Relaxed structures from a DFT study of Co(CH3CH(CH3)NC(CH2)NCH(CH3)CH3) adsorbed on Si-terminated CoSi2(111)

They can include metastable forms and reference structures, such as a clean host or a free molecule. Learned potentials proposed many of the starting structures, and made any amorphous part.

A slab (C8Co49H16N2Si96), relaxed in rev-vdW-DF2 with the first 72 atoms held:
171
Lattice="13.1029 0 0 -6.5515 11.3475 0 0 0 27.5" pbc="T T F"
Si 4.368 0 6
Si 10.919 0 6
Si 1.092 1.891 6
Si 7.643 1.891 6
Si -2.184 3.783 6
Si 4.368 3.783 6
Si 1.092 5.674 6
Si 7.643 5.674 6
Si -2.184 7.565 6
Si 4.368 7.565 6
Si -5.46 9.456 6
Si 1.092 9.456 6
Co 2.184 0 6.772
Co 8.735 0 6.772
Co -1.092 1.891 6.772
Co 5.46 1.891 6.772
Co 2.184 3.783 6.772
Co 8.735 3.783 6.772
Co -1.092 5.674 6.772
Co 5.459 5.674 6.772
Co -4.368 7.565 6.772
Co 2.184 7.565 6.772
Co -1.092 9.456 6.772
Co 5.459 9.456 6.772
Si 0 0 7.544
Si 6.551 0 7.544
Si 3.276 1.891 7.544
Si 9.827 1.891 7.544
Si 0 3.783 7.544
Si 6.551 3.783 7.544
Si -3.276 5.674 7.544
Si 3.276 5.674 7.544
Si 0 7.565 7.544
Si 6.551 7.565 7.544
Si -3.276 9.456 7.544
Si 3.276 9.456 7.544
Si 2.184 0 9.088
Si 8.735 0 9.088
Si -1.092 1.891 9.088
Si 5.46 1.891 9.088
Si 2.184 3.783 9.088
Si 8.735 3.783 9.088
Si -1.092 5.674 9.088
Si 5.459 5.674 9.088
Si -4.368 7.565 9.088
Si 2.184 7.565 9.088
Si -1.092 9.456 9.088
Si 5.459 9.456 9.088
Co 0 0 9.861
Co 6.551 0 9.861
Co 3.276 1.891 9.861
Co 9.827 1.891 9.861
Co 0 3.783 9.861
Co 6.551 3.783 9.861
Co -3.276 5.674 9.861
Co 3.276 5.674 9.861
Co 0 7.565 9.861
Co 6.551 7.565 9.861
Co -3.276 9.456 9.861
Co 3.276 9.456 9.861
Si 4.368 0 10.633
Si 10.919 0 10.633
Si 1.092 1.891 10.633
Si 7.643 1.891 10.633
Si -2.184 3.783 10.633
Si 4.368 3.783 10.633
Si 1.092 5.674 10.633
Si 7.643 5.674 10.633
Si -2.184 7.565 10.633
Si 4.368 7.565 10.633
Si -5.46 9.456 10.633
Si 1.092 9.456 10.633
Si 3.268 1.882 12.173
Si 9.824 1.889 12.188
Si 0.004 3.772 12.191
Si 6.549 3.775 12.183
Si -3.277 5.677 12.184
Si 3.272 5.665 12.184
Si -0.002 7.568 12.186
Si 6.552 7.57 12.188
Si -3.285 9.457 12.175
Si 3.269 9.455 12.188
Si 0.01 11.346 12.174
Si 6.549 11.344 12.177
Co 7.641 1.885 12.945
Co -2.186 3.784 12.936
Co 4.365 3.771 12.94
Co 1.088 5.675 12.933
Co 7.641 5.67 12.932
Co -2.187 7.572 12.944
Co 4.361 7.559 12.935
Co 1.085 9.461 12.949
Co -2.166 11.344 12.921
Co 4.363 11.345 12.942
Co 1.092 1.882 12.969
Co -5.461 9.458 12.969
Si 8.726 -0.001 13.729
Si 5.46 1.901 13.726
Si 12.009 1.884 13.705
Si 2.183 3.779 13.707
Si 8.733 3.776 13.712
Si -1.093 5.67 13.709
Si 5.459 5.675 13.707
Si -4.368 7.566 13.714
Si 2.178 7.569 13.715
Si -1.094 9.443 13.733
Si 5.455 9.457 13.702
Si -4.367 11.345 13.717
Si -2.179 11.341 15.141
Si 4.381 3.796 15.25
Si 1.082 5.697 15.242
Si 7.633 5.651 15.239
Si 4.356 7.569 15.249
Si 10.892 -0.001 15.258
Si 1.11 1.858 15.306
Si 7.612 1.886 15.261
Si 10.912 3.773 15.251
Si -2.169 7.546 15.255
Si -5.444 9.485 15.304
Si 1.059 9.457 15.266
Co 5.411 1.873 16.046
Co 12.012 1.874 15.993
Co 2.183 3.825 15.999
Co 8.721 3.763 16.013
Co -1.09 5.66 16.014
Co 5.458 5.681 16.011
Co 8.733 7.521 16.006
Co 2.168 7.58 16.02
Co 5.455 9.465 15.987
Co 2.154 11.346 16.043
Co -1.141 9.465 16.061
Co -4.282 11.341 16.072
Si 9.836 1.887 16.685
Si -0.005 3.77 16.668
Si 6.537 3.781 16.674
Si 9.832 5.64 16.694
Si 3.28 5.701 16.7
Si -0.017 7.563 16.69
Si 6.543 7.571 16.665
Si 3.282 9.459 16.687
Si 6.604 -0.001 16.823
Si 3.221 2.014 16.798
Si -3.324 9.329 16.813
Si 6.525 11.341 16.78
Co 4.414 0.006 17.413
C -4.327 11.344 18.117
N 3.052 1.206 18.406
N -3.473 10.159 18.416
C -5.787 11.291 18.55
H 7.068 10.347 19.058
H 0.447 0.784 19.179
H 4.762 3.206 19.212
H 2.275 3.699 19.348
H -3.365 7.513 19.288
H 8.127 8.2 19.574
H -1.27 8.985 19.608
H 5.393 1.622 19.712
C 3.215 1.787 19.77
C -3.332 9.626 19.806
C 4.616 2.372 19.919
C -3.93 8.225 19.912
H 1.134 2.483 19.959
C 2.16 2.861 20.053
H -1.446 10.653 20.196
C -1.874 9.642 20.254
H -3.921 10.305 20.448
H 3.094 0.957 20.488
H 4.755 2.764 20.937
H -3.887 7.875 20.954
H 2.289 3.248 21.075
H -1.788 9.283 21.291

A slab (C8Co49H16N2Si96), relaxed in rev-vdW-DF2 with the first 72 atoms held:
171
Lattice="13.1029 0 0 -6.5515 11.3475 0 0 0 27.5" pbc="T T F"
Si 4.368 0 6
Si 10.919 0 6
Si 1.092 1.891 6
Si 7.643 1.891 6
Si -2.184 3.783 6
Si 4.368 3.783 6
Si 1.092 5.674 6
Si 7.643 5.674 6
Si -2.184 7.565 6
Si 4.368 7.565 6
Si -5.46 9.456 6
Si 1.092 9.456 6
Co 2.184 0 6.772
Co 8.735 0 6.772
Co -1.092 1.891 6.772
Co 5.46 1.891 6.772
Co 2.184 3.783 6.772
Co 8.735 3.783 6.772
Co -1.092 5.674 6.772
Co 5.459 5.674 6.772
Co -4.368 7.565 6.772
Co 2.184 7.565 6.772
Co -1.092 9.456 6.772
Co 5.459 9.456 6.772
Si 0 0 7.544
Si 6.551 0 7.544
Si 3.276 1.891 7.544
Si 9.827 1.891 7.544
Si 0 3.783 7.544
Si 6.551 3.783 7.544
Si -3.276 5.674 7.544
Si 3.276 5.674 7.544
Si 0 7.565 7.544
Si 6.551 7.565 7.544
Si -3.276 9.456 7.544
Si 3.276 9.456 7.544
Si 2.184 0 9.088
Si 8.735 0 9.088
Si -1.092 1.891 9.088
Si 5.46 1.891 9.088
Si 2.184 3.783 9.088
Si 8.735 3.783 9.088
Si -1.092 5.674 9.088
Si 5.459 5.674 9.088
Si -4.368 7.565 9.088
Si 2.184 7.565 9.088
Si -1.092 9.456 9.088
Si 5.459 9.456 9.088
Co 0 0 9.861
Co 6.551 0 9.861
Co 3.276 1.891 9.861
Co 9.827 1.891 9.861
Co 0 3.783 9.861
Co 6.551 3.783 9.861
Co -3.276 5.674 9.861
Co 3.276 5.674 9.861
Co 0 7.565 9.861
Co 6.551 7.565 9.861
Co -3.276 9.456 9.861
Co 3.276 9.456 9.861
Si 4.368 0 10.633
Si 10.919 0 10.633
Si 1.092 1.891 10.633
Si 7.643 1.891 10.633
Si -2.184 3.783 10.633
Si 4.368 3.783 10.633
Si 1.092 5.674 10.633
Si 7.643 5.674 10.633
Si -2.184 7.565 10.633
Si 4.368 7.565 10.633
Si -5.46 9.456 10.633
Si 1.092 9.456 10.633
Si 13.098 0.001 12.187
Si 3.284 1.871 12.19
Si 9.83 1.885 12.184
Si 0.004 3.782 12.184
Si 6.55 3.772 12.184
Si -3.274 5.675 12.186
Si 3.275 5.668 12.186
Si -0.007 7.556 12.178
Si 6.541 7.561 12.184
Si -3.281 9.447 12.183
Si 3.265 9.452 12.181
Si -0.007 11.333 12.174
Co 1.094 1.89 12.938
Co 7.644 1.874 12.932
Co -2.18 3.78 12.933
Co 4.366 3.774 12.934
Co 1.093 5.675 12.944
Co 7.637 5.67 12.928
Co 4.358 7.567 12.942
Co 1.077 9.445 12.943
Co 7.633 9.454 12.932
Co 4.362 11.34 12.939
Co -2.179 7.563 12.959
Co -2.176 11.319 12.978
Si 8.735 0.003 13.727
Si 5.462 1.879 13.701
Si 12.01 1.886 13.72
Si 2.187 3.776 13.721
Si 8.737 3.784 13.701
Si -1.087 5.67 13.723
Si 5.454 5.671 13.714
Si 2.187 7.553 13.74
Si 8.732 7.566 13.706
Si 5.444 9.454 13.724
Si -4.37 11.339 13.706
Si -1.11 9.44 13.783
Si 7.664 1.902 15.239
Si -2.177 3.789 15.247
Si 4.37 3.78 15.243
Si 7.637 5.686 15.241
Si 1.048 9.455 15.163
Si 7.584 9.459 15.235
Si 10.899 0.001 15.254
Si 1.086 1.892 15.257
Si 1.117 5.676 15.253
Si -2.199 7.565 15.27
Si 4.359 7.563 15.259
Si -2.173 11.304 15.306
Co 5.47 1.882 15.988
Co 11.999 1.889 16.024
Co 2.188 3.778 16.028
Co 8.735 3.79 15.998
Co -1.082 5.679 16.028
Co 5.455 5.671 16.015
Co -4.38 7.591 16
Co 5.42 9.46 16.042
Co -4.38 11.336 15.995
Co 2.165 11.343 16.039
Co 2.196 7.589 16.065
Co -1.097 9.398 16.159
Si 13.102 0 16.691
Si 3.288 1.877 16.686
Si 9.817 1.902 16.67
Si 0.001 3.774 16.709
Si 6.552 3.787 16.673
Si 3.277 5.671 16.69
Si 9.806 5.67 16.663
Si 6.545 7.564 16.699
Si -3.353 9.477 16.733
Si 6.586 0.105 16.845
Si 0.07 7.438 16.809
Si 3.311 9.457 16.85
Co 1.06 9.436 17.38
N -2.099 9.424 18.075
H -2.209 7.354 18.387
N -0.181 10.811 18.584
C -1.604 10.604 18.72
H 7.917 1.869 18.874
C -2.206 8.248 19.034
H -4.387 8.373 19.122
C 4.117 0.111 19.347
H 6.246 2.13 19.423
H 2.57 11.052 19.366
H -3.498 11.24 19.41
H -0.065 8.109 19.499
C 7.189 1.62 19.663
C 7.023 0.108 19.791
H 4.474 1.026 19.817
C -3.526 8.297 19.803
C -1.038 8.139 20.009
C 1.809 10.797 20.118
H 1.721 9.702 20.169
H -3.641 7.369 20.383
H -3.544 9.142 20.507
H 7.575 2.031 20.609
H -1.15 7.204 20.578
H -0.224 11.243 20.619
H -1.037 8.975 20.726
H 2.16 11.159 21.096

A slab (C8Co49H16N2Si96), relaxed in rev-vdW-DF2 with the first 72 atoms held:
171
Lattice="13.1029 0 0 -6.5515 11.3475 0 0 0 27.5" pbc="T T F"
Si 4.368 0 6
Si 10.919 0 6
Si 1.092 1.891 6
Si 7.643 1.891 6
Si -2.184 3.783 6
Si 4.368 3.783 6
Si 1.092 5.674 6
Si 7.643 5.674 6
Si -2.184 7.565 6
Si 4.368 7.565 6
Si -5.46 9.456 6
Si 1.092 9.456 6
Co 2.184 0 6.772
Co 8.735 0 6.772
Co -1.092 1.891 6.772
Co 5.46 1.891 6.772
Co 2.184 3.783 6.772
Co 8.735 3.783 6.772
Co -1.092 5.674 6.772
Co 5.459 5.674 6.772
Co -4.368 7.565 6.772
Co 2.184 7.565 6.772
Co -1.092 9.456 6.772
Co 5.459 9.456 6.772
Si 0 0 7.544
Si 6.551 0 7.544
Si 3.276 1.891 7.544
Si 9.827 1.891 7.544
Si 0 3.783 7.544
Si 6.551 3.783 7.544
Si -3.276 5.674 7.544
Si 3.276 5.674 7.544
Si 0 7.565 7.544
Si 6.551 7.565 7.544
Si -3.276 9.456 7.544
Si 3.276 9.456 7.544
Si 2.184 0 9.088
Si 8.735 0 9.088
Si -1.092 1.891 9.088
Si 5.46 1.891 9.088
Si 2.184 3.783 9.088
Si 8.735 3.783 9.088
Si -1.092 5.674 9.088
Si 5.459 5.674 9.088
Si -4.368 7.565 9.088
Si 2.184 7.565 9.088
Si -1.092 9.456 9.088
Si 5.459 9.456 9.088
Co 0 0 9.861
Co 6.551 0 9.861
Co 3.276 1.891 9.861
Co 9.827 1.891 9.861
Co 0 3.783 9.861
Co 6.551 3.783 9.861
Co -3.276 5.674 9.861
Co 3.276 5.674 9.861
Co 0 7.565 9.861
Co 6.551 7.565 9.861
Co -3.276 9.456 9.861
Co 3.276 9.456 9.861
Si 4.368 0 10.633
Si 10.919 0 10.633
Si 1.092 1.891 10.633
Si 7.643 1.891 10.633
Si -2.184 3.783 10.633
Si 4.368 3.783 10.633
Si 1.092 5.674 10.633
Si 7.643 5.674 10.633
Si -2.184 7.565 10.633
Si 4.368 7.565 10.633
Si -5.46 9.456 10.633
Si 1.092 9.456 10.633
Si 6.546 0.008 12.175
Si 3.278 1.885 12.188
Si 9.821 1.885 12.183
Si 0.004 3.786 12.188
Si 6.551 3.777 12.188
Si -3.271 5.673 12.184
Si 3.273 5.669 12.177
Si 0.006 7.557 12.175
Si 6.541 7.563 12.19
Si 3.272 9.445 12.174
Si -3.272 9.456 12.187
Si 6.545 11.341 12.184
Co 1.09 1.884 12.935
Co 7.64 1.885 12.947
Co 4.368 3.777 12.943
Co 10.917 3.777 12.933
Co 7.647 5.671 12.936
Co -2.175 7.564 12.942
Co -5.457 9.454 12.932
Co 1.081 9.471 12.921
Co -2.176 11.344 12.947
Co 4.358 11.34 12.941
Co 1.094 5.674 12.971
Co 4.36 7.559 12.967
Si 8.744 0.005 13.731
Si -1.09 1.891 13.708
Si 5.464 1.883 13.73
Si 2.187 3.78 13.706
Si 8.731 3.776 13.715
Si -1.091 5.673 13.713
Si 5.455 5.667 13.702
Si 2.182 7.565 13.716
Si 8.733 7.563 13.708
Si -1.102 9.448 13.729
Si 5.455 9.454 13.706
Si -4.361 11.345 13.712
Si 1.088 9.459 15.143
Si 1.102 1.887 15.249
Si 10.903 3.76 15.24
Si -5.436 9.46 15.24
Si 10.923 0.019 15.252
Si 7.656 1.86 15.264
Si 4.381 3.758 15.258
Si 1.109 5.702 15.306
Si 7.643 5.661 15.252
Si -2.208 7.566 15.253
Si 4.331 7.563 15.304
Si -2.166 11.32 15.263
Co -1.084 1.894 16.012
Co 5.474 1.863 16.044
Co 2.195 3.786 15.993
Co 8.727 3.759 16.017
Co -1.132 5.648 16.006
Co 5.448 5.664 15.989
Co 8.723 7.559 16.013
Co 5.493 9.476 15.997
Co -4.347 11.344 16.016
Co 2.14 7.636 16.071
Co -1.06 9.418 16.052
Co 2.192 11.296 16.056
Si 0.023 0.017 16.693
Si 3.275 1.898 16.688
Si 9.835 1.875 16.685
Si 0.011 3.779 16.667
Si 6.545 3.787 16.685
Si 9.796 5.662 16.7
Si 6.544 7.555 16.664
Si -3.271 9.443 16.679
Si 6.522 0.041 16.824
Si 3.289 5.649 16.783
Si -0.084 7.456 16.8
Si 3.406 9.472 16.806
Co 1.065 9.491 17.416
C 2.165 7.594 18.116
N 0.706 7.723 18.406
N 2.779 8.921 18.412
C 2.908 6.338 18.554
H 2.293 5.645 19.143
H 3.831 6.559 19.109
H -1.248 5.955 19.325
H -1.799 8.443 19.302
H 5.196 10.022 19.291
H 9.613 0.103 19.472
H 5.136 8.285 19.644
H 0.358 5.384 19.815
C 0.133 7.571 19.777
C 3.202 9.308 19.792
C 4.724 9.262 19.933
H -0.596 9.627 19.854
C -0.402 6.155 20.001
C -0.966 8.603 20.006
H 1.559 10.715 20.07
C 2.656 10.685 20.153
H 0.958 7.761 20.484
H 2.766 8.554 20.469
H -0.754 6.048 21.038
H -1.362 8.512 21.029
H 5.01 9.467 20.976
H 2.942 10.953 21.181

A slab (C8Co49H16N2Si96), relaxed in rev-vdW-DF2 with the first 72 atoms held:
171
Lattice="13.1029 0 0 -6.5515 11.3475 0 0 0 27.5" pbc="T T F"
Si 4.368 0 6
Si 10.919 0 6
Si 1.092 1.891 6
Si 7.643 1.891 6
Si -2.184 3.783 6
Si 4.368 3.783 6
Si 1.092 5.674 6
Si 7.643 5.674 6
Si -2.184 7.565 6
Si 4.368 7.565 6
Si -5.46 9.456 6
Si 1.092 9.456 6
Co 2.184 0 6.772
Co 8.735 0 6.772
Co -1.092 1.891 6.772
Co 5.46 1.891 6.772
Co 2.184 3.783 6.772
Co 8.735 3.783 6.772
Co -1.092 5.674 6.772
Co 5.459 5.674 6.772
Co -4.368 7.565 6.772
Co 2.184 7.565 6.772
Co -1.092 9.456 6.772
Co 5.459 9.456 6.772
Si 0 0 7.544
Si 6.551 0 7.544
Si 3.276 1.891 7.544
Si 9.827 1.891 7.544
Si 0 3.783 7.544
Si 6.551 3.783 7.544
Si -3.276 5.674 7.544
Si 3.276 5.674 7.544
Si 0 7.565 7.544
Si 6.551 7.565 7.544
Si -3.276 9.456 7.544
Si 3.276 9.456 7.544
Si 2.184 0 9.088
Si 8.735 0 9.088
Si -1.092 1.891 9.088
Si 5.46 1.891 9.088
Si 2.184 3.783 9.088
Si 8.735 3.783 9.088
Si -1.092 5.674 9.088
Si 5.459 5.674 9.088
Si -4.368 7.565 9.088
Si 2.184 7.565 9.088
Si -1.092 9.456 9.088
Si 5.459 9.456 9.088
Co 0 0 9.861
Co 6.551 0 9.861
Co 3.276 1.891 9.861
Co 9.827 1.891 9.861
Co 0 3.783 9.861
Co 6.551 3.783 9.861
Co -3.276 5.674 9.861
Co 3.276 5.674 9.861
Co 0 7.565 9.861
Co 6.551 7.565 9.861
Co -3.276 9.456 9.861
Co 3.276 9.456 9.861
Si 4.368 0 10.633
Si 10.919 0 10.633
Si 1.092 1.891 10.633
Si 7.643 1.891 10.633
Si -2.184 3.783 10.633
Si 4.368 3.783 10.633
Si 1.092 5.674 10.633
Si 7.643 5.674 10.633
Si -2.184 7.565 10.633
Si 4.368 7.565 10.633
Si -5.46 9.456 10.633
Si 1.092 9.456 10.633
Si 3.279 1.891 12.187
Si 9.823 1.881 12.173
Si -0.007 3.777 12.184
Si 6.546 3.791 12.174
Si 3.277 5.668 12.187
Si 9.821 5.668 12.183
Si 0.004 7.569 12.188
Si 6.551 7.56 12.188
Si -3.271 9.455 12.184
Si 3.273 9.452 12.177
Si 0.006 11.34 12.175
Si 6.542 11.345 12.19
Co 4.376 -0.001 12.941
Co 1.094 1.889 12.932
Co 7.633 1.906 12.92
Co 4.375 3.78 12.946
Co 10.909 3.775 12.942
Co 1.09 5.668 12.935
Co 7.64 5.668 12.947
Co -2.186 7.559 12.933
Co 4.367 7.56 12.942
Co -5.455 9.454 12.936
Co 1.094 9.457 12.972
Co 4.361 11.342 12.966
Si 8.734 0.001 13.716
Si 5.449 1.883 13.726
Si 12.006 1.889 13.707
Si 2.189 3.781 13.712
Si 8.743 3.788 13.732
Si -1.09 5.674 13.709
Si 5.463 5.666 13.729
Si 2.187 7.563 13.707
Si 8.732 7.559 13.716
Si -1.091 9.455 13.714
Si 5.455 9.45 13.7
Si -4.37 11.346 13.708
Si 7.64 1.896 15.14
Si 1.114 1.895 15.24
Si 1.102 5.672 15.249
Si -2.2 7.543 15.241
Si 4.343 0.001 15.252
Si -2.182 3.802 15.253
Si 4.385 3.756 15.261
Si 7.656 5.644 15.264
Si 4.381 7.542 15.258
Si 7.645 9.444 15.252
Si 1.109 9.488 15.307
Si 4.332 11.346 15.302
Co -1.06 1.91 15.998
Co 5.49 1.852 16.047
Co 2.204 3.78 16.015
Co 5.472 5.647 16.043
Co -1.084 5.677 16.013
Co 8.728 7.541 16.019
Co 2.195 7.572 15.996
Co -1.133 9.43 16.006
Co 5.45 9.447 15.984
Co -4.38 11.342 16.013
Co 8.695 0.077 16.071
Co 8.742 3.732 16.058
Si 3.279 1.88 16.675
Si 0.023 3.8 16.69
Si 3.274 5.683 16.689
Si 9.835 5.656 16.689
Si 0.011 7.562 16.669
Si 6.545 7.57 16.683
Si -3.306 9.445 16.703
Si 6.544 11.338 16.664
Si 9.957 1.912 16.81
Si 6.517 3.824 16.822
Si 3.291 9.434 16.78
Si -0.082 11.236 16.797
Co 7.608 1.926 17.411
C 8.719 0.039 18.115
N 7.258 0.148 18.404
N 9.313 1.373 18.414
C 2.947 10.151 18.549
H 3.891 10.414 19.049
H 4.666 0.615 19.21
H 2.386 9.457 19.187
H -1.573 2.828 19.284
H -1.055 9.572 19.35
H 11.777 1.09 19.551
H 9.204 3.863 19.621
H 5.711 1.963 19.704
C 6.673 0.001 19.768
C 9.707 1.762 19.804
C 5.46 0.913 19.915
C 11.217 1.97 19.9
H 0.57 9.2 19.962
C -0.273 9.896 20.054
H 7.86 2.856 20.203
C 8.948 3.004 20.261
H 9.43 0.905 20.444
H 7.451 0.318 20.485
H 5.053 0.838 20.933
H 11.501 2.179 20.942
H -0.672 9.815 21.076
H 9.214 3.254 21.299
